Relaxed structures from a DFT study of SiH3Br adsorbed on Si-terminated hexagonal MoSi2(10-11)

They can include metastable forms and reference structures, such as a clean host or a free molecule. Learned potentials proposed many of the starting structures, and made any amorphous part.

A slab (BrH3Mo18Si43), relaxed in rev-vdW-DF2 with the first 27 atoms held:
65
Lattice="10.3614 0 0 -1.1248 10.3002 0 0 0 25" pbc="T T F"
Si 4.466 0.665 6
Si 9.451 2.389 6.018
Si 7.545 4.098 6
Si 2.169 5.822 6.018
Si 0.262 7.532 6
Si 5.248 9.255 6.018
Si 1.502 1.751 6.596
Si 4.58 5.184 6.596
Si 7.659 8.617 6.596
Si 7.383 1.099 7.139
Mo 5.476 2.832 7.148
Si 0.1 4.532 7.139
Mo 8.555 6.265 7.148
Si 3.179 7.965 7.139
Mo 1.273 9.699 7.148
Mo 9.818 0.487 7.717
Mo 2.536 3.92 7.717
Mo 5.614 7.354 7.717
Si 3.408 1.566 8.296
Mo 8.417 3.292 8.287
Si 6.487 4.999 8.296
Mo 1.134 6.726 8.287
Si -0.796 8.433 8.296
Mo 4.213 10.159 8.287
Si 0.491 2.657 8.839
Si 3.57 6.09 8.839
Si 6.649 9.524 8.839
Si 1.391 0.372 9.372
Si 6.365 2.106 9.429
Si 4.47 3.806 9.374
Si 9.443 5.538 9.431
Si 7.549 7.239 9.374
Si 2.162 8.971 9.43
Si 8.77 1.48 10.084
Si 1.487 4.917 10.086
Si 4.567 8.343 10.078
Mo 2.343 2.559 10.479
Mo 5.422 5.988 10.477
Mo 8.499 9.424 10.48
Si 4.273 0.844 10.586
Si 7.355 4.272 10.59
Si 0.073 7.707 10.59
Mo 6.702 0.191 11.171
Mo 9.783 3.624 11.182
Mo 2.504 7.061 11.188
Mo 5.26 3.052 11.615
Mo 8.338 6.487 11.616
Mo 1.055 9.922 11.609
Si 0.317 1.279 11.832
Si 3.397 4.713 11.835
Si 6.469 8.146 11.838
Si 7.659 2.402 12.231
Si 0.376 5.84 12.235
Si 3.457 9.281 12.224
Si 8.769 0.02 12.829
Si 3.224 1.73 12.826
Si 1.496 3.45 12.83
Si 6.308 5.169 12.824
Si 4.578 6.88 12.825
Si 9.384 8.608 12.822
H 1.733 7.515 14.919
Br 3.903 9.576 15.499
H 0.86 9.679 15.708
Si 1.895 8.63 15.891
H 1.923 8.129 17.29

A slab (BrH3Mo18Si43), relaxed in rev-vdW-DF2 with the first 27 atoms held:
65
Lattice="10.3614 0 0 -1.1248 10.3002 0 0 0 25" pbc="T T F"
Si 4.466 0.665 6
Si 9.451 2.389 6.018
Si 7.545 4.098 6
Si 2.169 5.822 6.018
Si 0.262 7.532 6
Si 5.248 9.255 6.018
Si 1.502 1.751 6.596
Si 4.58 5.184 6.596
Si 7.659 8.617 6.596
Si 7.383 1.099 7.139
Mo 5.476 2.832 7.148
Si 0.1 4.532 7.139
Mo 8.555 6.265 7.148
Si 3.179 7.965 7.139
Mo 1.273 9.699 7.148
Mo 9.818 0.487 7.717
Mo 2.536 3.92 7.717
Mo 5.614 7.354 7.717
Si 3.408 1.566 8.296
Mo 8.417 3.292 8.287
Si 6.487 4.999 8.296
Mo 1.134 6.726 8.287
Si -0.796 8.433 8.296
Mo 4.213 10.159 8.287
Si 0.491 2.657 8.839
Si 3.57 6.09 8.839
Si 6.649 9.524 8.839
Si 1.391 0.372 9.374
Si 6.366 2.104 9.43
Si 4.47 3.806 9.372
Si 9.444 5.54 9.429
Si 7.549 7.239 9.374
Si 2.161 8.971 9.431
Si 8.771 1.476 10.078
Si 1.487 4.914 10.084
Si 4.566 8.35 10.087
Mo 2.341 2.557 10.48
Mo 5.421 5.993 10.479
Mo 8.501 9.422 10.477
Si 4.276 0.84 10.59
Si 7.351 4.277 10.586
Si 0.072 7.705 10.591
Mo 6.707 0.194 11.189
Mo 9.781 3.624 11.171
Mo 2.5 7.058 11.182
Mo 5.259 3.056 11.608
Mo 8.338 6.485 11.615
Mo 1.055 9.921 11.616
Si 0.311 1.28 11.839
Si 3.396 4.713 11.832
Si 6.476 8.146 11.835
Si 7.661 2.415 12.224
Si 0.376 5.835 12.231
Si 3.455 9.275 12.236
Si 8.782 0.014 12.826
Si 3.226 1.741 12.821
Si 1.487 3.454 12.829
Si 6.303 5.164 12.826
Si 4.575 6.884 12.83
Si 9.387 8.602 12.824
H 5.869 0.758 14.952
Br 8.112 2.749 15.491
H 5.073 2.98 15.656
Si 6.063 1.898 15.888
H 6.056 1.446 17.304

A slab (BrH3Mo18Si43), relaxed in rev-vdW-DF2 with the first 27 atoms held:
65
Lattice="10.3614 0 0 -1.1248 10.3002 0 0 0 25" pbc="T T F"
Si 4.466 0.665 6
Si 9.451 2.389 6.018
Si 7.545 4.098 6
Si 2.169 5.822 6.018
Si 0.262 7.532 6
Si 5.248 9.255 6.018
Si 1.502 1.751 6.596
Si 4.58 5.184 6.596
Si 7.659 8.617 6.596
Si 7.383 1.099 7.139
Mo 5.476 2.832 7.148
Si 0.1 4.532 7.139
Mo 8.555 6.265 7.148
Si 3.179 7.965 7.139
Mo 1.273 9.699 7.148
Mo 9.818 0.487 7.717
Mo 2.536 3.92 7.717
Mo 5.614 7.354 7.717
Si 3.408 1.566 8.296
Mo 8.417 3.292 8.287
Si 6.487 4.999 8.296
Mo 1.134 6.726 8.287
Si -0.796 8.433 8.296
Mo 4.213 10.159 8.287
Si 0.491 2.657 8.839
Si 3.57 6.09 8.839
Si 6.649 9.524 8.839
Si 1.391 0.373 9.374
Si 6.365 2.105 9.431
Si 4.471 3.806 9.374
Si 9.444 5.538 9.431
Si 7.549 7.239 9.372
Si 2.161 8.972 9.43
Si 8.769 1.484 10.088
Si 1.488 4.91 10.081
Si 4.565 8.348 10.085
Mo 2.344 2.554 10.475
Mo 5.419 5.991 10.478
Mo 8.5 9.427 10.479
Si 4.276 0.839 10.59
Si 7.355 4.274 10.591
Si 0.069 7.71 10.586
Mo 6.704 0.192 11.183
Mo 9.787 3.628 11.19
Mo 2.497 7.057 11.175
Mo 5.26 3.055 11.616
Mo 8.336 6.49 11.608
Mo 1.056 9.919 11.616
Si 0.318 1.279 11.835
Si 3.394 4.715 11.839
Si 6.474 8.147 11.831
Si 7.661 2.41 12.239
Si 0.375 5.849 12.23
Si 3.455 9.271 12.233
Si 8.78 0.018 12.831
Si 3.231 1.736 12.823
Si 1.504 3.447 12.817
Si 6.302 5.176 12.822
Si 4.567 6.889 12.829
Si 9.382 8.595 12.826
H 8.3 4.64 15.007
H -0.272 3.026 15.502
Br 0.637 5.94 15.575
Si 9.462 4.321 15.879
H 9.091 4.343 17.318

A slab (BrH3Mo18Si43), relaxed in rev-vdW-DF2 with the first 27 atoms held:
65
Lattice="10.3614 0 0 -1.1248 10.3002 0 0 0 25" pbc="T T F"
Si 4.466 0.665 6
Si 9.451 2.389 6.018
Si 7.545 4.098 6
Si 2.169 5.822 6.018
Si 0.262 7.532 6
Si 5.248 9.255 6.018
Si 1.502 1.751 6.596
Si 4.58 5.184 6.596
Si 7.659 8.617 6.596
Si 7.383 1.099 7.139
Mo 5.476 2.832 7.148
Si 0.1 4.532 7.139
Mo 8.555 6.265 7.148
Si 3.179 7.965 7.139
Mo 1.273 9.699 7.148
Mo 9.818 0.487 7.717
Mo 2.536 3.92 7.717
Mo 5.614 7.354 7.717
Si 3.408 1.566 8.296
Mo 8.417 3.292 8.287
Si 6.487 4.999 8.296
Mo 1.134 6.726 8.287
Si -0.796 8.433 8.296
Mo 4.213 10.159 8.287
Si 0.491 2.657 8.839
Si 3.57 6.09 8.839
Si 6.649 9.524 8.839
Si 1.392 0.373 9.374
Si 6.364 2.105 9.431
Si 4.47 3.806 9.374
Si 9.444 5.538 9.43
Si 7.549 7.239 9.371
Si 2.16 8.971 9.431
Si 8.768 1.483 10.086
Si 1.487 4.912 10.083
Si 4.564 8.348 10.085
Mo 2.342 2.556 10.477
Mo 5.421 5.992 10.477
Mo 8.501 9.427 10.477
Si 4.274 0.84 10.591
Si 7.353 4.274 10.589
Si 0.07 7.709 10.588
Mo 6.703 0.194 11.181
Mo 9.783 3.627 11.185
Mo 2.499 7.055 11.182
Mo 5.259 3.055 11.616
Mo 8.338 6.489 11.607
Mo 1.055 9.92 11.617
Si 0.317 1.28 11.832
Si 3.394 4.712 11.834
Si 6.48 8.152 11.828
Si 7.659 2.409 12.235
Si 0.375 5.843 12.234
Si 3.454 9.273 12.234
Si 8.778 0.019 12.83
Si 3.226 1.741 12.826
Si 1.489 3.449 12.826
Si 6.311 5.17 12.826
Si 4.583 6.892 12.819
Si 9.38 8.596 12.825
H 2.375 7.781 15.252
H 3.047 5.42 15.361
Br 0.05 5.859 15.656
Si 2.189 6.482 15.95
H 2.423 6.618 17.412

A slab (BrH3Mo18Si43), relaxed in rev-vdW-DF2 with the first 27 atoms held:
65
Lattice="10.3614 0 0 -1.1248 10.3002 0 0 0 25" pbc="T T F"
Si 4.466 0.665 6
Si 9.451 2.389 6.018
Si 7.545 4.098 6
Si 2.169 5.822 6.018
Si 0.262 7.532 6
Si 5.248 9.255 6.018
Si 1.502 1.751 6.596
Si 4.58 5.184 6.596
Si 7.659 8.617 6.596
Si 7.383 1.099 7.139
Mo 5.476 2.832 7.148
Si 0.1 4.532 7.139
Mo 8.555 6.265 7.148
Si 3.179 7.965 7.139
Mo 1.273 9.699 7.148
Mo 9.818 0.487 7.717
Mo 2.536 3.92 7.717
Mo 5.614 7.354 7.717
Si 3.408 1.566 8.296
Mo 8.417 3.292 8.287
Si 6.487 4.999 8.296
Mo 1.134 6.726 8.287
Si -0.796 8.433 8.296
Mo 4.213 10.159 8.287
Si 0.491 2.657 8.839
Si 3.57 6.09 8.839
Si 6.649 9.524 8.839
Si 1.392 0.373 9.374
Si 6.366 2.104 9.431
Si 4.47 3.806 9.372
Si 9.443 5.539 9.43
Si 7.548 7.239 9.374
Si 2.161 8.972 9.431
Si 8.771 1.477 10.081
Si 1.486 4.915 10.085
Si 4.566 8.351 10.088
Mo 2.34 2.558 10.478
Mo 5.421 5.993 10.479
Mo 8.502 9.421 10.475
Si 4.277 0.841 10.591
Si 7.351 4.277 10.586
Si 0.072 7.706 10.59
Mo 6.708 0.195 11.189
Mo 9.78 3.624 11.175
Mo 2.5 7.059 11.183
Mo 5.257 3.056 11.609
Mo 8.338 6.486 11.616
Mo 1.057 9.921 11.616
Si 0.315 1.281 11.839
Si 3.395 4.714 11.831
Si 6.476 8.146 11.835
Si 7.657 2.416 12.23
Si 0.376 5.838 12.233
Si 3.457 9.277 12.239
Si 8.786 0.014 12.817
Si 3.223 1.742 12.822
Si 1.488 3.456 12.83
Si 6.303 5.162 12.827
Si 4.576 6.885 12.831
Si 9.388 8.603 12.823
H 5.215 1.183 15.001
H 5.886 9.872 15.482
Br 7.907 2.489 15.582
Si 6.378 0.861 15.871
H 6.006 0.868 17.309
